Relaxed structures: Fm-3m LaBi(100) on R3m MoS2(0001)

5 cells of LaBi(100) on 12 of MoS2(0001), with [001] along [1-210]; the film is strained by −0.4% and −4.2% in the plane and +0.5% along its normal. The learned potential PET-MAD placed the film on the substrate, for up to three pairs of terminations. DFT then relaxed up to 6 Å on each side of the interface, with the rest of the substrate held and the rest of the film rigid, and the same atoms of each slab alone.

The interface (20 Bi, 20 La, 48 Mo and 96 S atoms), relaxed in r2SCAN+rVV10:
184
Lattice="6.3551 0 0 -3.1776 16.5111 0 0 0 48" pbc="T T F"
S 1.587 0.926 6.648
S 4.764 0.926 6.648
S -0.002 3.678 6.648
S 3.175 3.678 6.648
S 1.587 6.43 6.648
S 4.764 6.43 6.648
S -0.002 9.182 6.648
S 3.175 9.182 6.648
S -1.591 11.934 6.648
S 1.587 11.934 6.648
S -0.002 14.686 6.648
S 3.175 14.686 6.648
Mo 3.175 0.009 8.203
Mo 6.353 0.009 8.203
Mo 1.586 2.76 8.203
Mo 4.764 2.76 8.203
Mo -0.002 5.512 8.203
Mo 3.175 5.512 8.203
Mo 1.586 8.264 8.203
Mo 4.764 8.264 8.203
Mo -0.002 11.016 8.203
Mo 3.175 11.016 8.203
Mo -1.591 13.768 8.203
Mo 1.586 13.768 8.203
S 1.587 0.927 9.757
S 4.764 0.927 9.757
S -0.002 3.679 9.757
S 3.176 3.679 9.757
S 1.587 6.431 9.757
S 4.764 6.431 9.757
S -0.002 9.183 9.757
S 3.176 9.183 9.757
S -1.591 11.935 9.757
S 1.587 11.935 9.757
S -0.002 14.687 9.757
S 3.176 14.687 9.757
S 0 0 12.792
S 3.178 0 12.792
S 1.589 2.752 12.792
S 4.766 2.752 12.792
S 0 5.504 12.792
S 3.178 5.504 12.792
S -1.589 8.255 12.792
S 1.589 8.255 12.792
S 0 11.007 12.792
S 3.178 11.007 12.792
S -1.589 13.759 12.792
S 1.589 13.759 12.792
Mo 0 1.835 14.346
Mo 3.178 1.835 14.346
Mo 1.589 4.586 14.346
Mo 4.766 4.586 14.346
Mo 0 7.338 14.346
Mo 3.178 7.338 14.346
Mo -1.589 10.09 14.346
Mo 1.589 10.09 14.346
Mo 0 12.842 14.346
Mo 3.178 12.842 14.346
Mo -1.589 15.594 14.346
Mo 1.589 15.594 14.346
S 0 0 15.901
S 3.178 0 15.901
S 1.589 2.752 15.901
S 4.766 2.752 15.901
S 0 5.504 15.901
S 3.178 5.504 15.901
S -1.589 8.255 15.901
S 1.589 8.255 15.901
S 0 11.007 15.901
S 3.178 11.007 15.901
S -1.589 13.759 15.901
S 1.589 13.759 15.901
S 0 1.835 18.994
S 3.178 1.835 18.994
S 1.589 4.586 18.994
S 4.766 4.586 18.994
S 0 7.338 18.994
S 3.178 7.338 18.994
S -1.589 10.09 18.994
S 1.589 10.09 18.994
S 0 12.842 18.994
S 3.178 12.842 18.994
S -1.589 15.594 18.994
S 1.589 15.594 18.994
Mo 1.589 0.917 20.549
Mo 4.766 0.917 20.549
Mo 0 3.669 20.549
Mo 3.178 3.669 20.549
Mo 1.589 6.421 20.549
Mo 4.766 6.421 20.549
Mo 0 9.173 20.549
Mo 3.178 9.173 20.549
Mo -1.589 11.925 20.549
Mo 1.589 11.925 20.549
Mo 0 14.677 20.549
Mo 3.178 14.677 20.549
S 0 1.835 22.104
S 3.178 1.835 22.104
S 1.589 4.586 22.104
S 4.766 4.586 22.104
S 0 7.338 22.104
S 3.178 7.338 22.104
S -1.589 10.09 22.104
S 1.589 10.09 22.104
S 0 12.842 22.104
S 3.178 12.842 22.104
S -1.589 15.594 22.104
S 1.589 15.594 22.104
S 3.178 9.141 25.146
S 3.178 14.672 25.139
S 1.601 0.924 25.193
S 4.756 0.924 25.193
S 0.001 3.667 25.213
S 3.179 3.663 25.203
S 1.576 6.405 25.2
S 4.781 6.405 25.199
S 0.001 9.173 25.202
S -1.569 11.919 25.159
S 1.571 11.919 25.159
S 0.001 14.7 25.189
Mo 3.179 5.505 26.734
Mo 1.601 8.25 26.735
Mo 4.756 8.25 26.734
Mo 3.179 10.993 26.671
Mo -1.601 13.756 26.708
Mo 1.603 13.756 26.709
Mo 3.178 16.495 26.709
Mo 3.179 0.011 26.767
Mo 1.587 2.746 26.759
Mo 4.77 2.746 26.759
Mo 0.001 5.49 26.779
Mo 0.001 11.014 26.754
S 3.179 9.188 28.243
S 3.179 14.664 28.239
S 1.561 0.905 28.318
S 4.796 0.905 28.318
S 0.001 3.644 28.337
S 3.179 3.68 28.318
S 1.604 6.424 28.325
S 4.753 6.424 28.324
S 0.001 9.175 28.322
S -1.624 11.926 28.279
S 1.626 11.926 28.28
S 0.001 14.658 28.305
La 3.172 5.294 31.165
La -0.006 1.98 31.253
La 3.172 11.879 31.298
Bi 3.172 1.981 31.424
La -0.006 8.578 31.431
Bi 3.171 8.575 31.436
Bi -0.005 11.881 31.445
La -0.005 15.184 31.426
Bi 3.172 15.194 31.431
Bi -0.005 5.282 31.453
Bi -0.005 1.969 34.663
La 3.172 1.999 34.694
La -0.006 5.263 34.7
Bi 3.172 5.283 34.653
Bi -0.006 8.581 34.726
La 3.172 8.572 34.727
La -0.005 11.884 34.712
Bi 3.172 11.881 34.683
Bi -0.006 15.191 34.726
La 3.172 15.187 34.725
La -0.006 1.977 38.049
Bi 3.172 1.974 38.015
Bi -0.006 5.276 38.015
La 3.172 5.279 38.049
La -0.006 8.581 38.049
Bi 3.172 8.578 38.015
Bi -0.006 11.88 38.015
La 3.172 11.883 38.049
La -0.006 15.186 38.049
Bi 3.172 15.183 38.015
La 3.173 1.978 41.23
La -0.005 5.281 41.23
La 3.173 8.583 41.23
La -0.005 11.885 41.23
La 3.173 15.187 41.23
Bi -0.004 1.978 41.367
Bi 3.174 5.281 41.367
Bi -0.004 8.583 41.367
Bi 3.174 11.885 41.367
Bi -0.004 15.187 41.367

The strained slab of Fm-3m LaBi(100) alone (20 Bi and 20 La atoms), relaxed in r2SCAN+rVV10:
40
Lattice="6.3551 0 0 -3.1776 16.5111 0 0 0 23.04" pbc="T T F"
Bi 3.169 1.961 6.472
Bi -0.009 5.263 6.471
Bi 3.169 8.566 6.472
Bi -0.009 11.868 6.471
Bi 3.169 15.17 6.471
La -0.009 1.961 6.635
La 3.169 5.263 6.636
La -0.009 8.565 6.636
La 3.169 11.868 6.636
La -0.009 15.17 6.636
Bi -0.01 1.96 9.888
La 3.168 1.96 9.854
La -0.009 5.262 9.853
Bi 3.168 5.262 9.889
Bi -0.01 8.564 9.888
La 3.168 8.564 9.854
La -0.009 11.867 9.854
Bi 3.168 11.866 9.888
Bi -0.009 15.168 9.888
La 3.168 15.169 9.853
La -0.01 1.959 13.208
Bi 3.168 1.956 13.174
Bi -0.01 5.259 13.174
La 3.168 5.261 13.208
La -0.009 8.564 13.208
Bi 3.168 8.561 13.174
Bi -0.01 11.863 13.174
La 3.168 11.866 13.208
La -0.01 15.168 13.208
Bi 3.168 15.165 13.174
La 3.169 1.961 16.389
La -0.009 5.263 16.389
La 3.169 8.566 16.389
La -0.009 11.868 16.389
La 3.169 15.17 16.389
Bi -0.008 1.961 16.526
Bi 3.17 5.263 16.526
Bi -0.008 8.566 16.526
Bi 3.17 11.868 16.526
Bi -0.008 15.17 16.526
